Relaxed structures: I4/mcm Ta2Ni(101) on Fm-3m Ni(100)

2 cells of Ta2Ni(101) on 8 of Ni(100), with [11-1] along [011]; the film is strained by +1.4% and −1.8% in the plane and +0.3% along its normal. The learned potential PET-MAD placed the film on the substrate, for up to three pairs of terminations. DFT then relaxed up to 6 Å on each side of the interface, with the rest of the substrate held and the rest of the film rigid, and the same atoms of each slab alone.

The interface (70 Ni and 28 Ta atoms), relaxed in r2SCAN+rVV10:
98
Lattice="-4.9059 0 0 -2.4529 -9.8118 0 0 0 38.4" pbc="T T F"
Ni -4.906 -7.359 7.251
Ni -2.453 -7.359 7.251
Ni -4.906 -4.906 7.251
Ni -2.453 -4.906 7.251
Ni -4.906 -2.453 7.251
Ni -2.453 -2.453 7.251
Ni -2.453 0 7.251
Ni 0 0 7.251
Ni -6.132 -8.585 8.985
Ni -3.679 -8.585 8.985
Ni -6.132 -6.132 8.985
Ni -3.679 -6.132 8.985
Ni -3.679 -3.679 8.985
Ni -1.226 -3.679 8.985
Ni -3.679 -1.226 8.985
Ni -1.226 -1.226 8.985
Ni -4.906 -7.359 10.72
Ni -2.453 -7.359 10.72
Ni -4.906 -4.906 10.72
Ni -2.453 -4.906 10.72
Ni -4.906 -2.453 10.72
Ni -2.453 -2.453 10.72
Ni -2.453 0 10.72
Ni 0 0 10.72
Ni -6.132 -8.585 12.454
Ni -3.679 -8.585 12.454
Ni -6.132 -6.132 12.454
Ni -3.679 -6.132 12.454
Ni -3.679 -3.679 12.454
Ni -1.226 -3.679 12.454
Ni -3.679 -1.226 12.454
Ni -1.226 -1.226 12.454
Ni -7.346 -9.809 14.179
Ni -4.883 -9.807 14.18
Ni -2.482 -7.355 14.197
Ni -4.927 -7.347 14.2
Ni -4.92 -4.917 14.176
Ni -2.48 -4.913 14.18
Ni -4.883 -2.435 14.188
Ni -2.439 -2.439 14.186
Ni -1.217 -3.693 15.822
Ni -6.148 -8.613 15.86
Ni -3.711 -8.584 15.931
Ni -6.246 -6.114 15.932
Ni -3.677 -3.684 15.904
Ni -3.568 -1.195 15.942
Ni -1.13 -1.187 15.921
Ni -3.783 -6.106 15.959
Ni -4.778 -2.477 17.637
Ni -2.218 -2.463 17.554
Ni -7.175 -9.772 17.657
Ni -5.164 -7.407 17.655
Ni -2.598 -7.377 17.655
Ni -5.129 -4.848 17.685
Ni -2.663 -4.774 17.781
Ni -4.709 -9.688 17.943
Ta -3.997 -6.331 19.367
Ta -3.241 -1.647 19.424
Ni -1.565 -5.951 19.494
Ni -0.76 -0.977 19.52
Ta -6.576 -8.506 19.839
Ta -5.501 -3.576 19.902
Ta -4.259 -9.109 21.166
Ta -3.073 -4.173 21.198
Ni -2.905 -6.836 21.48
Ni -1.802 -1.913 21.507
Ta -5.396 -6.081 21.863
Ta -4.28 -1.158 21.896
Ta -6.586 -8.468 23.048
Ta -5.385 -3.563 23.049
Ni -4.123 -7.723 23.393
Ni -2.926 -2.812 23.411
Ta -2.848 -5.442 23.73
Ta -1.639 -0.539 23.742
Ta -5.37 -6.024 24.968
Ta -4.143 -1.118 24.968
Ni -5.303 -8.645 25.306
Ni -4.076 -3.739 25.306
Ta -2.84 -7.919 25.663
Ta -1.614 -3.013 25.663
Ta -2.816 -5.399 26.836
Ta -1.59 -0.493 26.836
Ni -6.488 -9.57 27.207
Ni -5.261 -4.665 27.207
Ta -5.181 -7.295 27.534
Ta -3.955 -2.389 27.534
Ta -2.799 -7.867 28.78
Ta -1.573 -2.961 28.78
Ni -1.536 -5.615 29.079
Ni -0.31 -0.71 29.079
Ta -5.206 -9.79 29.441
Ta -3.98 -4.884 29.441
Ta -5.171 -7.292 30.522
Ta -3.945 -2.386 30.522
Ni -2.708 -6.599 31.015
Ni -1.482 -1.693 31.015
Ta -2.729 -9.204 31.143
Ta -1.502 -4.298 31.143

The strained slab of I4/mcm Ta2Ni(101) alone (14 Ni and 28 Ta atoms), relaxed in r2SCAN+rVV10:
42
Lattice="-4.9059 0 0 -2.4529 -9.8118 0 0 0 25.6" pbc="T T F"
Ta -4.195 -6.586 6.926
Ta -2.968 -1.681 6.926
Ni -1.756 -5.949 7.051
Ni -0.53 -1.043 7.051
Ta -6.668 -8.543 7.535
Ta -5.441 -3.637 7.535
Ta -4.303 -9.094 8.63
Ta -3.076 -4.189 8.63
Ni -2.995 -6.807 9.011
Ni -1.769 -1.901 9.011
Ta -5.46 -6.078 9.338
Ta -4.234 -1.172 9.338
Ta -6.625 -8.462 10.542
Ta -5.398 -3.556 10.542
Ni -4.171 -7.728 10.897
Ni -2.945 -2.822 10.897
Ta -2.899 -5.437 11.241
Ta -1.672 -0.531 11.241
Ta -5.413 -6.03 12.463
Ta -4.186 -1.124 12.463
Ni -5.346 -8.651 12.8
Ni -4.119 -3.745 12.8
Ta -2.883 -7.925 13.157
Ta -1.657 -3.019 13.157
Ta -2.859 -5.405 14.331
Ta -1.633 -0.499 14.331
Ni -6.531 -9.577 14.702
Ni -5.304 -4.671 14.702
Ta -5.224 -7.302 15.029
Ta -3.998 -2.396 15.029
Ta -2.842 -7.874 16.274
Ta -1.616 -2.968 16.274
Ni -1.579 -5.622 16.573
Ni -0.353 -0.716 16.573
Ta -5.249 -9.796 16.935
Ta -4.023 -4.89 16.935
Ta -5.214 -7.299 18.016
Ta -3.988 -2.393 18.016
Ni -2.751 -6.605 18.51
Ni -1.525 -1.699 18.51
Ta -2.772 -9.21 18.638
Ta -1.545 -4.304 18.638

The strained slab of I4/mcm Ta2Ni(101) alone (14 Ni and 28 Ta atoms), relaxed in r2SCAN+rVV10:
42
Lattice="-4.9059 0 0 -2.4529 -9.8118 0 0 0 25.6" pbc="T T F"
Ta -2.517 -9.468 6.534
Ta -1.29 -4.562 6.534
Ta -2.571 -6.928 7.496
Ta -1.344 -2.022 7.496
Ni -4.955 -6.223 7.733
Ni -3.729 -1.317 7.733
Ta -4.897 -8.805 7.954
Ta -3.67 -3.899 7.954
Ta -2.512 -9.416 9.309
Ta -1.286 -4.51 9.309
Ni -6.116 -7.151 9.634
Ni -4.89 -2.245 9.634
Ta -3.677 -6.431 10.028
Ta -2.451 -1.525 10.028
Ta -4.854 -8.803 11.187
Ta -3.627 -3.897 11.187
Ni -2.376 -8.072 11.551
Ni -1.149 -3.167 11.551
Ta -5.995 -5.78 11.894
Ta -4.769 -0.875 11.894
Ta -3.608 -6.38 13.118
Ta -2.382 -1.474 13.118
Ni -3.541 -9.002 13.456
Ni -2.315 -4.096 13.456
Ta -5.985 -8.275 13.813
Ta -4.758 -3.369 13.813
Ta -5.948 -5.758 14.984
Ta -4.722 -0.853 14.984
Ni -3.507 -5.023 15.356
Ni -2.28 -0.117 15.356
Ta -3.437 -7.652 15.678
Ta -2.21 -2.746 15.678
Ta -5.974 -8.313 17.022
Ta -4.748 -3.407 17.022
Ni -4.678 -5.963 17.263
Ni -3.452 -1.058 17.263
Ta -2.202 -5.246 17.509
Ta -0.975 -0.34 17.509
Ta -3.482 -7.627 18.561
Ta -2.256 -2.721 18.561
Ni -6.027 -6.902 19.059
Ni -4.801 -1.996 19.059

The interface (70 Ni and 28 Ta atoms), relaxed in r2SCAN+rVV10:
98
Lattice="-4.9059 0 0 -2.4529 -9.8118 0 0 0 38.4" pbc="T T F"
Ni -4.906 -7.359 6.98
Ni -2.453 -7.359 6.98
Ni -4.906 -4.906 6.98
Ni -2.453 -4.906 6.98
Ni -4.906 -2.453 6.98
Ni -2.453 -2.453 6.98
Ni -2.453 0 6.98
Ni 0 0 6.98
Ni -6.132 -8.585 8.715
Ni -3.679 -8.585 8.715
Ni -6.132 -6.132 8.715
Ni -3.679 -6.132 8.715
Ni -3.679 -3.679 8.715
Ni -1.226 -3.679 8.715
Ni -3.679 -1.226 8.715
Ni -1.226 -1.226 8.715
Ni -4.906 -7.359 10.449
Ni -2.453 -7.359 10.449
Ni -4.906 -4.906 10.449
Ni -2.453 -4.906 10.449
Ni -4.906 -2.453 10.449
Ni -2.453 -2.453 10.449
Ni -2.453 0 10.449
Ni 0 0 10.449
Ni -6.132 -8.585 12.184
Ni -3.679 -8.585 12.184
Ni -6.132 -6.132 12.184
Ni -3.679 -6.132 12.184
Ni -3.679 -3.679 12.184
Ni -1.226 -3.679 12.184
Ni -3.679 -1.226 12.184
Ni -1.226 -1.226 12.184
Ni -4.914 -7.362 13.922
Ni -2.464 -7.345 13.907
Ni -4.894 -4.92 13.929
Ni -2.461 -4.903 13.929
Ni -4.896 -2.47 13.908
Ni -2.447 -2.461 13.926
Ni -2.459 -0.005 13.933
Ni -0.002 0 13.906
Ni -6.202 -8.582 15.635
Ni -3.682 -8.563 15.636
Ni -6.16 -6.137 15.624
Ni -1.188 -3.703 15.64
Ni -3.705 -1.272 15.642
Ni -1.175 -1.227 15.615
Ni -3.686 -6.14 15.71
Ni -3.66 -3.696 15.695
Ni -2.455 -0.008 17.171
Ni -5.039 -7.374 17.335
Ni -2.325 -2.48 17.302
Ni -4.971 -4.848 17.414
Ni -2.502 -7.435 17.512
Ni -2.375 -4.989 17.461
Ni -4.872 -2.447 17.51
Ni -0.044 -0.003 17.497
Ni -3.901 -6.165 18.943
Ni -3.373 -1.13 18.908
Ta -4.183 -8.755 19.227
Ta -3.342 -3.652 19.207
Ta -5.79 -4.563 20.169
Ta -6.772 -9.384 20.47
Ni -5.564 -7.108 20.566
Ni -4.481 -2.181 20.725
Ta -1.91 -1.503 20.958
Ta -3.085 -6.411 21.127
Ta -4.299 -8.804 22.247
Ta -3.111 -3.857 22.235
Ni -5.567 -3.182 22.549
Ni -6.718 -8.052 22.609
Ta -5.485 -5.754 22.863
Ta -4.238 -0.897 22.968
Ta -3.1 -6.349 24.131
Ta -1.845 -1.482 24.12
Ni -3.021 -8.988 24.484
Ni -1.795 -4.082 24.484
Ta -5.465 -8.262 24.841
Ta -4.238 -3.356 24.841
Ta -5.425 -5.744 26.042
Ta -4.198 -0.838 26.042
Ni -2.973 -5.009 26.383
Ni -1.747 -0.103 26.383
Ta -2.908 -7.629 26.714
Ta -1.682 -2.723 26.714
Ta -5.437 -8.217 27.922
Ta -4.21 -3.311 27.922
Ni -4.142 -5.948 28.298
Ni -2.915 -1.042 28.298
Ta -1.7 -5.183 28.601
Ta -0.474 -0.277 28.601
Ta -2.931 -7.586 29.931
Ta -1.705 -2.68 29.931
Ni -5.35 -6.859 30.188
Ni -4.124 -1.953 30.188
Ta -5.301 -9.394 30.432
Ta -4.075 -4.488 30.432
Ta -1.685 -5.209 31.401
Ta -0.458 -0.303 31.401

The strained slab of I4/mcm Ta2Ni(101) alone (14 Ni and 28 Ta atoms), relaxed in r2SCAN+rVV10:
42
Lattice="-4.9059 0 0 -2.4529 -9.8118 0 0 0 25.6" pbc="T T F"
Ni -4.375 -6.107 6.512
Ni -3.15 -1.201 6.512
Ta -4.314 -8.807 7.024
Ta -3.087 -3.9 7.024
Ta -6.841 -9.503 8.071
Ta -5.614 -4.597 8.071
Ni -5.641 -7.181 8.293
Ni -4.414 -2.275 8.293
Ta -3.104 -6.441 8.591
Ta -1.878 -1.535 8.591
Ta -4.313 -8.818 9.883
Ta -3.086 -3.912 9.883
Ni -6.761 -8.094 10.234
Ni -5.534 -3.188 10.234
Ta -5.495 -5.833 10.594
Ta -4.269 -0.928 10.594
Ta -3.104 -6.417 11.779
Ta -1.878 -1.511 11.779
Ni -3.038 -9.028 12.137
Ni -1.811 -4.122 12.137
Ta -5.481 -8.302 12.494
Ta -4.255 -3.396 12.494
Ta -5.441 -5.784 13.695
Ta -4.215 -0.878 13.695
Ni -2.99 -5.05 14.036
Ni -1.763 -0.144 14.036
Ta -2.925 -7.669 14.368
Ta -1.698 -2.763 14.368
Ta -5.454 -8.257 15.575
Ta -4.227 -3.351 15.575
Ni -4.158 -5.989 15.951
Ni -2.932 -1.083 15.951
Ta -1.717 -5.223 16.254
Ta -0.49 -0.317 16.254
Ta -2.947 -7.626 17.584
Ta -1.721 -2.72 17.584
Ni -5.367 -6.899 17.841
Ni -4.14 -1.993 17.841
Ta -5.318 -9.434 18.085
Ta -4.091 -4.528 18.085
Ta -1.701 -5.249 19.054
Ta -0.475 -0.343 19.054
